Relaxed structures from a DFT study of an adlayer of CH3C on Al/Ir-terminated IrAl(110)

They can include metastable forms and reference structures, such as a clean host or a free molecule. Learned potentials proposed many of the starting structures, and made any amorphous part.

A slab (Al32C2H3Ir32), relaxed in rev-vdW-DF2 with the first 32 atoms held:
69
Lattice="10.4141 0 0 -3.4714 9.8185 0 0 0 22.5" pbc="T T F"
Ir 0.868 1.227 6
Al 3.471 1.227 6
Ir 6.075 1.227 6
Al 8.678 1.227 6
Al 0 3.682 6
Ir 2.603 3.682 6
Al 5.207 3.682 6
Ir 7.81 3.682 6
Ir -0.868 6.136 6
Al 1.736 6.136 6
Ir 4.339 6.136 6
Al 6.943 6.136 6
Al -1.736 8.591 6
Ir 0.868 8.591 6
Al 3.471 8.591 6
Ir 6.075 8.591 6
Al 0 0 8.126
Ir 2.603 0 8.126
Al 5.207 0 8.126
Ir 7.81 0 8.126
Ir -0.868 2.455 8.126
Al 1.736 2.455 8.126
Ir 4.339 2.455 8.126
Al 6.943 2.455 8.126
Al -1.736 4.909 8.126
Ir 0.868 4.909 8.126
Al 3.471 4.909 8.126
Ir 6.075 4.909 8.126
Ir -2.603 7.364 8.126
Al 0 7.364 8.126
Ir 2.603 7.364 8.126
Al 5.207 7.364 8.126
Ir 0.837 1.239 10.22
Ir 6.08 1.224 10.203
Ir 2.582 3.706 10.22
Ir 7.831 3.657 10.219
Ir -0.838 6.125 10.218
Ir 4.335 6.14 10.203
Ir 0.873 8.588 10.203
Ir 6.07 8.594 10.203
Al 3.475 1.225 10.278
Al 8.666 1.21 10.259
Al 0 3.682 10.286
Al 5.207 3.682 10.258
Al 6.939 6.139 10.277
Al 1.748 6.154 10.258
Al -1.736 8.591 10.258
Al 3.472 8.591 10.28
Ir 7.828 0.023 12.287
Ir 4.372 2.469 12.274
Ir 6.044 4.894 12.274
Ir 2.588 7.34 12.287
Ir -2.599 7.397 12.274
Ir -0.871 9.783 12.274
Ir -0.81 2.536 12.429
Ir 0.813 4.829 12.427
Al 0.005 0.02 12.543
Al 5.202 0.004 12.504
Al 1.85 2.374 12.464
Al 6.963 2.466 12.546
Al 3.454 4.898 12.543
Al 8.567 4.988 12.455
Al -0.004 7.34 12.546
Al 5.214 7.359 12.505
C 0.006 3.678 13.816
C -0.014 3.695 15.297
H -0.775 4.426 15.627
H -0.284 2.714 15.718
H 0.952 4.032 15.706

A slab (Al32C2H3Ir32), relaxed in rev-vdW-DF2 with the first 32 atoms held:
69
Lattice="10.4141 0 0 -3.4714 9.8185 0 0 0 22.5" pbc="T T F"
Ir 0.868 1.227 6
Al 3.471 1.227 6
Ir 6.075 1.227 6
Al 8.678 1.227 6
Al 0 3.682 6
Ir 2.603 3.682 6
Al 5.207 3.682 6
Ir 7.81 3.682 6
Ir -0.868 6.136 6
Al 1.736 6.136 6
Ir 4.339 6.136 6
Al 6.943 6.136 6
Al -1.736 8.591 6
Ir 0.868 8.591 6
Al 3.471 8.591 6
Ir 6.075 8.591 6
Al 0 0 8.126
Ir 2.603 0 8.126
Al 5.207 0 8.126
Ir 7.81 0 8.126
Ir -0.868 2.455 8.126
Al 1.736 2.455 8.126
Ir 4.339 2.455 8.126
Al 6.943 2.455 8.126
Al -1.736 4.909 8.126
Ir 0.868 4.909 8.126
Al 3.471 4.909 8.126
Ir 6.075 4.909 8.126
Ir -2.603 7.364 8.126
Al 0 7.364 8.126
Ir 2.603 7.364 8.126
Al 5.207 7.364 8.126
Ir 0.837 1.239 10.22
Ir 6.079 1.224 10.203
Ir 2.582 3.707 10.22
Ir 7.831 3.657 10.219
Ir -0.838 6.125 10.218
Ir 4.335 6.14 10.203
Ir 0.873 8.588 10.203
Ir 6.07 8.594 10.203
Al 3.475 1.225 10.278
Al 8.666 1.21 10.258
Al 0 3.682 10.286
Al 5.207 3.682 10.258
Al 6.939 6.139 10.277
Al 1.748 6.154 10.258
Al -1.736 8.591 10.258
Al 3.471 8.591 10.28
Ir 7.828 0.023 12.287
Ir 4.372 2.469 12.274
Ir 6.045 4.894 12.274
Ir 2.588 7.34 12.287
Ir -2.599 7.397 12.274
Ir -0.871 9.783 12.274
Ir -0.81 2.535 12.428
Ir 0.812 4.828 12.428
Al 0.005 0.02 12.543
Al 5.201 0.004 12.504
Al 1.85 2.374 12.463
Al 6.964 2.466 12.546
Al 3.454 4.898 12.543
Al 8.567 4.988 12.454
Al -0.004 7.34 12.546
Al 5.214 7.359 12.505
C 0.007 3.676 13.816
C -0.014 3.692 15.297
H -0.85 4.338 15.624
H -0.189 2.688 15.714
H 0.911 4.122 15.712

A slab (Al32C4H6Ir32), relaxed in rev-vdW-DF2 with the first 32 atoms held:
74
Lattice="10.4141 0 0 -3.4714 9.8185 0 0 0 22.5" pbc="T T F"
Ir 0.868 1.227 6
Al 3.471 1.227 6
Ir 6.075 1.227 6
Al 8.678 1.227 6
Al 0 3.682 6
Ir 2.603 3.682 6
Al 5.207 3.682 6
Ir 7.81 3.682 6
Ir -0.868 6.136 6
Al 1.736 6.136 6
Ir 4.339 6.136 6
Al 6.943 6.136 6
Al -1.736 8.591 6
Ir 0.868 8.591 6
Al 3.471 8.591 6
Ir 6.075 8.591 6
Al 0 0 8.126
Ir 2.603 0 8.126
Al 5.207 0 8.126
Ir 7.81 0 8.126
Ir -0.868 2.455 8.126
Al 1.736 2.455 8.126
Ir 4.339 2.455 8.126
Al 6.943 2.455 8.126
Al -1.736 4.909 8.126
Ir 0.868 4.909 8.126
Al 3.471 4.909 8.126
Ir 6.075 4.909 8.126
Ir -2.603 7.364 8.126
Al 0 7.364 8.126
Ir 2.603 7.364 8.126
Al 5.207 7.364 8.126
Ir 0.868 1.227 10.209
Ir 6.075 1.227 10.234
Ir 2.625 3.653 10.227
Ir 7.787 3.712 10.229
Ir -0.868 6.136 10.209
Ir 4.339 6.137 10.23
Ir 0.891 8.562 10.228
Ir 6.053 8.621 10.227
Al 3.454 1.2 10.26
Al 8.695 1.254 10.261
Al 0 3.682 10.259
Al 5.206 3.682 10.268
Al 1.719 6.11 10.26
Al 6.959 6.163 10.26
Al -1.736 8.591 10.259
Al 3.472 8.591 10.268
Ir -0.844 2.465 12.287
Ir 0.845 4.899 12.287
Ir -2.581 7.373 12.287
Ir -0.892 9.808 12.287
Ir 4.402 2.551 12.419
Ir 6.009 4.812 12.42
Ir 2.668 7.461 12.419
Ir 4.276 9.722 12.42
Al 10.391 0.004 12.534
Al 5.094 0.081 12.456
Al 7.055 2.374 12.456
Al 1.758 2.45 12.534
Al 8.659 4.915 12.531
Al 3.361 4.992 12.451
Al 5.317 7.282 12.451
Al 0.019 7.358 12.531
C 5.218 3.673 13.825
C 3.455 8.604 13.826
C 5.195 3.687 15.307
C 3.471 8.591 15.308
H 4.278 4.213 15.634
H 4.296 7.932 15.637
H 5.14 2.666 15.719
H 6.06 4.223 15.729
H 2.538 8.177 15.721
H 3.665 9.591 15.725

A slab (Al32C4H6Ir32), relaxed in rev-vdW-DF2 with the first 32 atoms held:
74
Lattice="10.4141 0 0 -3.4714 9.8185 0 0 0 22.5" pbc="T T F"
Ir 0.868 1.227 6
Al 3.471 1.227 6
Ir 6.075 1.227 6
Al 8.678 1.227 6
Al 0 3.682 6
Ir 2.603 3.682 6
Al 5.207 3.682 6
Ir 7.81 3.682 6
Ir -0.868 6.136 6
Al 1.736 6.136 6
Ir 4.339 6.136 6
Al 6.943 6.136 6
Al -1.736 8.591 6
Ir 0.868 8.591 6
Al 3.471 8.591 6
Ir 6.075 8.591 6
Al 0 0 8.126
Ir 2.603 0 8.126
Al 5.207 0 8.126
Ir 7.81 0 8.126
Ir -0.868 2.455 8.126
Al 1.736 2.455 8.126
Ir 4.339 2.455 8.126
Al 6.943 2.455 8.126
Al -1.736 4.909 8.126
Ir 0.868 4.909 8.126
Al 3.471 4.909 8.126
Ir 6.075 4.909 8.126
Ir -2.603 7.364 8.126
Al 0 7.364 8.126
Ir 2.603 7.364 8.126
Al 5.207 7.364 8.126
Ir 0.868 1.227 10.209
Ir 6.075 1.227 10.234
Ir 2.625 3.653 10.227
Ir 7.787 3.711 10.229
Ir -0.868 6.136 10.209
Ir 4.339 6.137 10.23
Ir 0.891 8.562 10.228
Ir 6.053 8.62 10.227
Al 3.454 1.2 10.26
Al 8.695 1.254 10.261
Al 0 3.682 10.259
Al 5.206 3.682 10.268
Al 1.719 6.11 10.26
Al 6.959 6.163 10.26
Al -1.736 8.591 10.259
Al 3.472 8.591 10.268
Ir -0.844 2.465 12.287
Ir 0.845 4.899 12.286
Ir -2.58 7.373 12.287
Ir -0.892 9.808 12.287
Ir 4.402 2.551 12.419
Ir 6.009 4.812 12.421
Ir 2.668 7.46 12.419
Ir 4.275 9.721 12.421
Al 10.392 0.004 12.533
Al 5.095 0.081 12.456
Al 7.055 2.374 12.457
Al 1.758 2.45 12.534
Al 8.659 4.915 12.531
Al 3.361 4.992 12.45
Al 5.317 7.281 12.45
Al 0.02 7.358 12.531
C 5.216 3.674 13.826
C 3.466 8.597 13.825
C 5.193 3.688 15.308
C 3.487 8.579 15.307
H 4.291 4.241 15.632
H 4.258 7.856 15.634
H 5.111 2.67 15.721
H 6.071 4.203 15.729
H 2.525 8.232 15.719
H 3.751 9.561 15.729

A slab (Al32C4H6Ir32), relaxed in rev-vdW-DF2 with the first 32 atoms held:
74
Lattice="10.4141 0 0 -3.4714 9.8185 0 0 0 22.5" pbc="T T F"
Ir 0.868 1.227 6
Al 3.471 1.227 6
Ir 6.075 1.227 6
Al 8.678 1.227 6
Al 0 3.682 6
Ir 2.603 3.682 6
Al 5.207 3.682 6
Ir 7.81 3.682 6
Ir -0.868 6.136 6
Al 1.736 6.136 6
Ir 4.339 6.136 6
Al 6.943 6.136 6
Al -1.736 8.591 6
Ir 0.868 8.591 6
Al 3.471 8.591 6
Ir 6.075 8.591 6
Al 0 0 8.126
Ir 2.603 0 8.126
Al 5.207 0 8.126
Ir 7.81 0 8.126
Ir -0.868 2.455 8.126
Al 1.736 2.455 8.126
Ir 4.339 2.455 8.126
Al 6.943 2.455 8.126
Al -1.736 4.909 8.126
Ir 0.868 4.909 8.126
Al 3.471 4.909 8.126
Ir 6.075 4.909 8.126
Ir -2.603 7.364 8.126
Al 0 7.364 8.126
Ir 2.603 7.364 8.126
Al 5.207 7.364 8.126
Ir 0.868 1.228 10.209
Al 3.459 1.208 10.246
Ir 6.045 1.236 10.23
Al -0.013 3.664 10.246
Ir 2.592 3.666 10.233
Ir 7.792 3.707 10.23
Ir -0.849 6.111 10.23
Ir 4.351 6.152 10.233
Al 6.957 6.154 10.246
Ir 0.898 8.582 10.231
Al 3.484 8.61 10.246
Ir 6.075 8.591 10.209
Al 8.682 1.225 10.278
Al 5.21 3.68 10.271
Al 1.733 6.138 10.271
Al -1.739 8.593 10.278
Ir 2.621 0.05 12.286
Ir -0.827 2.488 12.286
Ir 7.769 7.331 12.286
Ir 4.322 9.768 12.286
Ir 4.403 2.521 12.426
Ir 6.033 4.827 12.427
Al 3.472 4.908 12.361
Ir 0.91 4.991 12.427
Ir 2.541 7.296 12.426
Al 0 0 12.499
Al 7.058 2.373 12.455
Al 1.747 2.471 12.537
Al 5.195 7.347 12.537
Al -0.115 7.445 12.456
Al 5.207 -0.001 12.55
Al -1.736 4.91 12.55
C 5.197 3.688 13.811
C 1.757 6.123 13.811
C 5.224 3.669 15.295
C 1.739 6.14 15.294
H 6.086 3.054 15.617
H 0.87 6.743 15.622
H 4.316 3.206 15.713
H 5.368 4.678 15.712
H 1.612 5.129 15.713
H 2.642 6.616 15.708

A slab (Al32C4H6Ir32), relaxed in rev-vdW-DF2 with the first 32 atoms held:
74
Lattice="10.4141 0 0 -3.4714 9.8185 0 0 0 22.5" pbc="T T F"
Ir 0.868 1.227 6
Al 3.471 1.227 6
Ir 6.075 1.227 6
Al 8.678 1.227 6
Al 0 3.682 6
Ir 2.603 3.682 6
Al 5.207 3.682 6
Ir 7.81 3.682 6
Ir -0.868 6.136 6
Al 1.736 6.136 6
Ir 4.339 6.136 6
Al 6.943 6.136 6
Al -1.736 8.591 6
Ir 0.868 8.591 6
Al 3.471 8.591 6
Ir 6.075 8.591 6
Al 0 0 8.126
Ir 2.603 0 8.126
Al 5.207 0 8.126
Ir 7.81 0 8.126
Ir -0.868 2.455 8.126
Al 1.736 2.455 8.126
Ir 4.339 2.455 8.126
Al 6.943 2.455 8.126
Al -1.736 4.909 8.126
Ir 0.868 4.909 8.126
Al 3.471 4.909 8.126
Ir 6.075 4.909 8.126
Ir -2.603 7.364 8.126
Al 0 7.364 8.126
Ir 2.603 7.364 8.126
Al 5.207 7.364 8.126
Ir 0.832 1.24 10.229
Ir 6.04 1.238 10.227
Ir 2.603 3.681 10.234
Ir 7.81 3.681 10.231
Ir -0.833 6.126 10.227
Ir 4.375 6.124 10.228
Ir 0.868 8.591 10.209
Ir 6.075 8.591 10.209
Al 3.452 1.202 10.261
Al 8.659 1.203 10.261
Al 0 3.683 10.268
Al 5.207 3.681 10.268
Al 1.755 6.162 10.26
Al 6.963 6.161 10.26
Al -1.736 8.592 10.259
Al 3.472 8.591 10.259
Ir -2.602 7.389 12.286
Ir 2.606 7.39 12.287
Ir -0.87 9.792 12.287
Ir 4.338 9.793 12.287
Ir 4.409 2.547 12.42
Ir -0.798 2.55 12.421
Ir 0.799 4.819 12.418
Ir 6.005 4.816 12.419
Al 5.196 0.019 12.533
Al 10.402 0.017 12.531
Al 1.85 2.376 12.456
Al 7.058 2.378 12.45
Al 3.358 4.988 12.456
Al 8.564 4.986 12.451
Al 0.012 7.344 12.534
Al 5.219 7.346 12.532
C 0.021 3.671 13.825
C 5.2 3.683 13.826
C 0.008 3.686 15.308
C 5.223 3.668 15.308
H 6.169 3.196 15.635
H -0.78 4.387 15.639
H -0.222 2.695 15.729
H 4.393 3.08 15.729
H 0.96 4.063 15.714
H 5.215 4.69 15.719

A slab (Al32C6H9Ir32), relaxed in rev-vdW-DF2 with the first 32 atoms held:
79
Lattice="10.4141 0 0 -3.4714 9.8185 0 0 0 22.5" pbc="T T F"
Ir 0.868 1.227 6
Al 3.471 1.227 6
Ir 6.075 1.227 6
Al 8.678 1.227 6
Al 0 3.682 6
Ir 2.603 3.682 6
Al 5.207 3.682 6
Ir 7.81 3.682 6
Ir -0.868 6.136 6
Al 1.736 6.136 6
Ir 4.339 6.136 6
Al 6.943 6.136 6
Al -1.736 8.591 6
Ir 0.868 8.591 6
Al 3.471 8.591 6
Ir 6.075 8.591 6
Al 0 0 8.126
Ir 2.603 0 8.126
Al 5.207 0 8.126
Ir 7.81 0 8.126
Ir -0.868 2.455 8.126
Al 1.736 2.455 8.126
Ir 4.339 2.455 8.126
Al 6.943 2.455 8.126
Al -1.736 4.909 8.126
Ir 0.868 4.909 8.126
Al 3.471 4.909 8.126
Ir 6.075 4.909 8.126
Ir -2.603 7.364 8.126
Al 0 7.364 8.126
Ir 2.603 7.364 8.126
Al 5.207 7.364 8.126
Ir 0.826 1.244 10.234
Ir 6.074 1.227 10.239
Ir 2.603 3.681 10.242
Ir 7.81 3.683 10.239
Ir -0.826 6.121 10.233
Ir 4.34 6.137 10.242
Al -1.736 8.591 10.243
Ir 0.896 8.557 10.233
Ir 6.045 8.625 10.234
Al 3.447 1.194 10.255
Al 8.673 1.231 10.253
Al 0 3.682 10.266
Al 5.207 3.682 10.252
Al 1.74 6.133 10.252
Al 6.966 6.17 10.255
Al 3.471 8.591 10.266
Ir -2.574 7.404 12.284
Ir -0.896 9.777 12.284
Al 5.09 0.079 12.448
Al 7.065 2.368 12.434
Ir -0.793 2.56 12.431
Ir 4.412 2.556 12.409
Ir 0.793 4.805 12.432
Ir 6.003 4.805 12.41
Al 3.35 4.994 12.439
Al 8.565 4.994 12.448
Ir 2.676 7.469 12.432
Ir 4.265 9.712 12.432
Al 10.39 0.017 12.534
Al 1.849 2.368 12.455
Al 0.026 7.346 12.539
Al 5.326 7.286 12.455
C 5.199 3.688 13.823
C 0.005 3.68 13.852
C 3.477 8.585 13.852
C -0.021 3.698 15.334
C 5.224 3.67 15.306
C 3.451 8.603 15.334
H 6.035 2.989 15.628
H 4.285 3.271 15.722
H -0.928 4.244 15.657
H 5.438 4.664 15.728
H 2.602 9.236 15.656
H -0.086 2.68 15.752
H 0.848 4.227 15.756
H 3.287 7.598 15.755
H 4.369 9.046 15.754

A slab (Al32C6H9Ir32), relaxed in rev-vdW-DF2 with the first 32 atoms held:
79
Lattice="10.4141 0 0 -3.4714 9.8185 0 0 0 22.5" pbc="T T F"
Ir 0.868 1.227 6
Al 3.471 1.227 6
Ir 6.075 1.227 6
Al 8.678 1.227 6
Al 0 3.682 6
Ir 2.603 3.682 6
Al 5.207 3.682 6
Ir 7.81 3.682 6
Ir -0.868 6.136 6
Al 1.736 6.136 6
Ir 4.339 6.136 6
Al 6.943 6.136 6
Al -1.736 8.591 6
Ir 0.868 8.591 6
Al 3.471 8.591 6
Ir 6.075 8.591 6
Al 0 0 8.126
Ir 2.603 0 8.126
Al 5.207 0 8.126
Ir 7.81 0 8.126
Ir -0.868 2.455 8.126
Al 1.736 2.455 8.126
Ir 4.339 2.455 8.126
Al 6.943 2.455 8.126
Al -1.736 4.909 8.126
Ir 0.868 4.909 8.126
Al 3.471 4.909 8.126
Ir 6.075 4.909 8.126
Ir -2.603 7.364 8.126
Al 0 7.364 8.126
Ir 2.603 7.364 8.126
Al 5.207 7.364 8.126
Ir 0.826 1.244 10.234
Ir 6.074 1.227 10.239
Ir 2.603 3.68 10.242
Ir 7.81 3.683 10.239
Ir -0.826 6.121 10.233
Ir 4.341 6.137 10.242
Al -1.736 8.591 10.243
Ir 0.896 8.557 10.232
Ir 6.045 8.625 10.234
Al 3.447 1.194 10.255
Al 8.674 1.231 10.253
Al 0 3.683 10.266
Al 5.207 3.682 10.252
Al 1.74 6.133 10.252
Al 6.966 6.17 10.255
Al 3.471 8.591 10.266
Ir -2.574 7.404 12.284
Ir -0.896 9.777 12.284
Al 5.089 0.079 12.448
Al 7.065 2.368 12.434
Ir -0.793 2.56 12.432
Ir 4.412 2.557 12.409
Ir 0.793 4.806 12.432
Ir 6.003 4.806 12.409
Al 3.35 4.995 12.439
Al 8.565 4.994 12.448
Ir 2.676 7.469 12.432
Ir 4.264 9.712 12.432
Al 10.39 0.017 12.534
Al 1.849 2.368 12.455
Al 0.026 7.346 12.539
Al 5.326 7.286 12.455
C 5.205 3.683 13.823
C 0.009 3.677 13.852
C 3.478 8.584 13.852
C -0.015 3.695 15.335
C 5.235 3.662 15.306
C 3.453 8.602 15.334
H 6.088 3.031 15.623
H 4.323 3.209 15.727
H -0.884 4.298 15.658
H 5.396 4.666 15.728
H 2.584 9.207 15.657
H -0.141 2.683 15.754
H 0.886 4.17 15.754
H 3.318 7.592 15.753
H 4.357 9.07 15.755

A slab (Al32C6H9Ir32), relaxed in rev-vdW-DF2 with the first 32 atoms held:
79
Lattice="10.4141 0 0 -3.4714 9.8185 0 0 0 22.5" pbc="T T F"
Ir 0.868 1.227 6
Al 3.471 1.227 6
Ir 6.075 1.227 6
Al 8.678 1.227 6
Al 0 3.682 6
Ir 2.603 3.682 6
Al 5.207 3.682 6
Ir 7.81 3.682 6
Ir -0.868 6.136 6
Al 1.736 6.136 6
Ir 4.339 6.136 6
Al 6.943 6.136 6
Al -1.736 8.591 6
Ir 0.868 8.591 6
Al 3.471 8.591 6
Ir 6.075 8.591 6
Al 0 0 8.126
Ir 2.603 0 8.126
Al 5.207 0 8.126
Ir 7.81 0 8.126
Ir -0.868 2.455 8.126
Al 1.736 2.455 8.126
Ir 4.339 2.455 8.126
Al 6.943 2.455 8.126
Al -1.736 4.909 8.126
Ir 0.868 4.909 8.126
Al 3.471 4.909 8.126
Ir 6.075 4.909 8.126
Ir -2.603 7.364 8.126
Al 0 7.364 8.126
Ir 2.603 7.364 8.126
Al 5.207 7.364 8.126
Ir 0.866 1.227 10.243
Ir 6.033 1.244 10.235
Ir 2.603 3.682 10.24
Ir 7.81 3.679 10.241
Ir -0.867 6.137 10.239
Ir 4.38 6.122 10.232
Ir 0.84 8.625 10.232
Al 3.472 8.592 10.243
Ir 6.105 8.557 10.234
Al 3.467 1.231 10.252
Al 8.654 1.193 10.256
Al -0.001 3.682 10.252
Al 5.207 3.683 10.266
Al 6.948 6.133 10.252
Al 1.759 6.17 10.254
Al -1.734 8.591 10.266
Ir 2.632 7.404 12.283
Ir 4.31 9.776 12.284
Al 1.86 2.37 12.439
Ir -0.795 2.558 12.411
Ir 4.416 2.562 12.434
Ir 0.795 4.807 12.407
Ir 6.002 4.808 12.429
Al 3.36 4.995 12.447
Al 8.559 4.997 12.435
Ir -2.526 7.47 12.432
Ir -0.938 9.714 12.431
Al 5.18 0.015 12.537
Al 10.294 0.077 12.453
Al 7.058 2.37 12.456
Al 0.117 7.284 12.45
Al 5.23 7.343 12.536
C 0.018 3.668 13.823
C 5.217 3.676 13.852
C -1.761 8.612 13.852
C 0.006 3.681 15.306
C 5.203 3.691 15.335
C -1.75 8.606 15.334
H -0.707 4.457 15.641
H -0.315 2.716 15.729
H 6.203 3.926 15.736
H 0.993 3.964 15.709
H 4.53 4.503 15.671
H -0.837 8.079 15.67
H -1.698 9.629 15.743
H 4.841 2.742 15.759
H -2.619 8.074 15.752

A slab (Al32C6H9Ir32), relaxed in rev-vdW-DF2 with the first 32 atoms held:
79
Lattice="10.4141 0 0 -3.4714 9.8185 0 0 0 22.5" pbc="T T F"
Ir 0.868 1.227 6
Al 3.471 1.227 6
Ir 6.075 1.227 6
Al 8.678 1.227 6
Al 0 3.682 6
Ir 2.603 3.682 6
Al 5.207 3.682 6
Ir 7.81 3.682 6
Ir -0.868 6.136 6
Al 1.736 6.136 6
Ir 4.339 6.136 6
Al 6.943 6.136 6
Al -1.736 8.591 6
Ir 0.868 8.591 6
Al 3.471 8.591 6
Ir 6.075 8.591 6
Al 0 0 8.126
Ir 2.603 0 8.126
Al 5.207 0 8.126
Ir 7.81 0 8.126
Ir -0.868 2.455 8.126
Al 1.736 2.455 8.126
Ir 4.339 2.455 8.126
Al 6.943 2.455 8.126
Al -1.736 4.909 8.126
Ir 0.868 4.909 8.126
Al 3.471 4.909 8.126
Ir 6.075 4.909 8.126
Ir -2.603 7.364 8.126
Al 0 7.364 8.126
Ir 2.603 7.364 8.126
Al 5.207 7.364 8.126
Ir 0.866 1.227 10.242
Ir 6.033 1.242 10.232
Ir 2.603 3.684 10.242
Ir 7.811 3.681 10.239
Ir -0.868 6.137 10.239
Ir 4.381 6.12 10.234
Ir 0.839 8.625 10.232
Al 3.472 8.591 10.243
Ir 6.104 8.558 10.234
Al 3.466 1.231 10.252
Al 8.654 1.194 10.255
Al 0 3.682 10.252
Al 5.207 3.681 10.266
Al 6.947 6.133 10.253
Al 1.759 6.17 10.255
Al -1.735 8.591 10.266
Ir 2.632 7.405 12.284
Ir 4.31 9.777 12.284
Al 1.856 2.371 12.44
Al 7.055 2.369 12.447
Ir -0.795 2.558 12.409
Ir 4.413 2.557 12.431
Ir 0.795 4.807 12.409
Ir 5.999 4.802 12.432
Al 8.556 4.997 12.433
Al 0.117 7.286 12.448
Ir -2.529 7.47 12.432
Ir -0.94 9.714 12.432
Al 5.181 0.018 12.54
Al 10.294 0.079 12.455
Al 3.357 4.995 12.455
Al 5.231 7.347 12.533
C -0.021 3.695 13.823
C 5.196 3.689 13.852
C -1.752 8.606 13.852
C -0.068 3.729 15.305
C 5.216 3.672 15.335
C -1.736 8.595 15.335
H -0.897 4.397 15.608
H -0.271 2.735 15.734
H 5.979 2.942 15.663
H 4.252 3.331 15.745
H 0.857 4.149 15.731
H -0.929 7.915 15.667
H -2.681 8.205 15.747
H 5.481 4.654 15.758
H -1.522 9.591 15.752

A slab (Al32C10H15Ir32), relaxed in rev-vdW-DF2 with the first 32 atoms held:
89
Lattice="10.4141 0 0 -3.4714 9.8185 0 0 0 22.5" pbc="T T F"
Ir 0.868 1.227 6
Al 3.471 1.227 6
Ir 6.075 1.227 6
Al 8.678 1.227 6
Al 0 3.682 6
Ir 2.603 3.682 6
Al 5.207 3.682 6
Ir 7.81 3.682 6
Ir -0.868 6.136 6
Al 1.736 6.136 6
Ir 4.339 6.136 6
Al 6.943 6.136 6
Al -1.736 8.591 6
Ir 0.868 8.591 6
Al 3.471 8.591 6
Ir 6.075 8.591 6
Al 0 0 8.126
Ir 2.603 0 8.126
Al 5.207 0 8.126
Ir 7.81 0 8.126
Ir -0.868 2.455 8.126
Al 1.736 2.455 8.126
Ir 4.339 2.455 8.126
Al 6.943 2.455 8.126
Al -1.736 4.909 8.126
Ir 0.868 4.909 8.126
Al 3.471 4.909 8.126
Ir 6.075 4.909 8.126
Ir -2.603 7.364 8.126
Al 0 7.364 8.126
Ir 2.603 7.364 8.126
Al 5.207 7.364 8.126
Ir 0.872 1.226 10.223
Al 3.475 1.234 10.236
Ir 6.074 1.236 10.22
Al 8.677 1.228 10.176
Al 5.184 3.698 10.245
Ir 7.802 3.68 10.22
Al 1.732 6.139 10.241
Al 6.938 6.131 10.236
Al -1.719 8.579 10.239
Ir 6.077 8.588 10.223
Al -0.028 3.651 10.273
Ir 2.565 3.722 10.287
Ir -0.824 6.115 10.286
Ir 4.288 6.159 10.288
Ir 0.902 8.557 10.286
Al 3.491 8.628 10.273
Ir 4.421 2.509 12.336
Ir 6.051 4.814 12.336
Ir -2.582 7.462 12.337
Ir -0.953 9.765 12.337
Al 5.131 0.131 12.442
Ir 7.845 0.058 12.372
Al 1.827 2.33 12.436
Ir 9.503 2.403 12.371
Al 8.529 4.937 12.443
Al 5.354 7.32 12.436
Al 10.366 0.034 12.517
Ir 0.647 4.608 12.538
Al 3.22 5.087 12.49
Al 0.178 7.238 12.453
Ir 2.814 7.673 12.538
Al 6.987 2.424 12.551
C 1.652 6.195 13.535
C 4.533 4.159 13.632
C -1.127 8.16 13.655
C -0.041 3.359 13.856
C 3.755 8.743 13.857
C 4.722 4.026 15.107
C 1.605 6.228 15.054
C -1.282 8.27 15.133
C -0.062 3.163 15.326
C 3.928 8.831 15.328
H 5.602 3.405 15.359
H 0.667 5.805 15.444
H 1.69 7.254 15.444
H -2.159 8.889 15.4
H 2.434 5.644 15.494
H -0.202 2.103 15.588
H 3.841 3.55 15.58
H 4.874 5.014 15.58
H -1.428 7.277 15.596
H -0.395 8.74 15.596
H 4.877 9.323 15.592
H -0.925 3.719 15.737
H 3.111 9.455 15.736
H 0.847 3.551 15.814
H 3.87 7.846 15.817

A slab (Al32C10H15Ir32), relaxed in rev-vdW-DF2 with the first 32 atoms held:
89
Lattice="10.4141 0 0 -3.4714 9.8185 0 0 0 22.5" pbc="T T F"
Ir 0.868 1.227 6
Al 3.471 1.227 6
Ir 6.075 1.227 6
Al 8.678 1.227 6
Al 0 3.682 6
Ir 2.603 3.682 6
Al 5.207 3.682 6
Ir 7.81 3.682 6
Ir -0.868 6.136 6
Al 1.736 6.136 6
Ir 4.339 6.136 6
Al 6.943 6.136 6
Al -1.736 8.591 6
Ir 0.868 8.591 6
Al 3.471 8.591 6
Ir 6.075 8.591 6
Al 0 0 8.126
Ir 2.603 0 8.126
Al 5.207 0 8.126
Ir 7.81 0 8.126
Ir -0.868 2.455 8.126
Al 1.736 2.455 8.126
Ir 4.339 2.455 8.126
Al 6.943 2.455 8.126
Al -1.736 4.909 8.126
Ir 0.868 4.909 8.126
Al 3.471 4.909 8.126
Ir 6.075 4.909 8.126
Ir -2.603 7.364 8.126
Al 0 7.364 8.126
Ir 2.603 7.364 8.126
Al 5.207 7.364 8.126
Al 3.483 1.219 10.235
Al 8.692 1.248 10.244
Al 0.016 3.67 10.245
Ir 7.813 3.689 10.229
Ir -0.874 6.132 10.229
Al 1.72 6.117 10.244
Al 6.938 6.14 10.176
Ir 4.313 6.157 10.227
Al 3.444 8.61 10.25
Ir 6.047 8.609 10.227
Ir 0.92 1.205 10.293
Ir 6.061 1.25 10.269
Ir 2.642 3.64 10.293
Al 5.229 3.719 10.274
Al -1.763 8.558 10.275
Ir 0.841 8.597 10.269
Al 5.011 0.138 12.411
Al 10.257 0.052 12.41
Ir -0.839 2.57 12.354
Ir 0.769 4.843 12.354
Al 3.369 5.04 12.41
Ir 6.073 4.977 12.374
Ir 7.745 7.343 12.375
Ir 2.634 7.499 12.417
Ir 4.222 9.745 12.417
Al 1.95 2.303 12.464
Al 7.102 2.444 12.459
Ir 4.588 2.726 12.546
Al 8.609 4.958 12.53
Al 0.063 7.217 12.459
Al 5.242 7.339 12.456
Ir -1.041 9.492 12.548
C 3.442 1.248 13.535
C 0.669 3.208 13.668
C 3.375 8.66 13.835
C 5.363 3.934 13.869
C -1.919 8.357 13.87
C 3.443 1.25 15.055
C 0.528 3.307 15.149
C 5.454 4.085 15.344
C -2.03 8.22 15.344
C 3.377 8.658 15.32
H -0.345 3.921 15.435
H 4.294 0.661 15.453
H 2.527 0.808 15.473
H 3.537 2.264 15.469
H 0.393 2.308 15.605
H 1.422 3.771 15.606
H 6.219 4.821 15.632
H -2.47 7.253 15.632
H 4.478 4.432 15.733
H 4.232 8.042 15.66
H 2.463 8.201 15.732
H -2.68 9.024 15.736
H 3.519 9.67 15.733
H 5.668 3.119 15.832
H -1.047 8.336 15.831
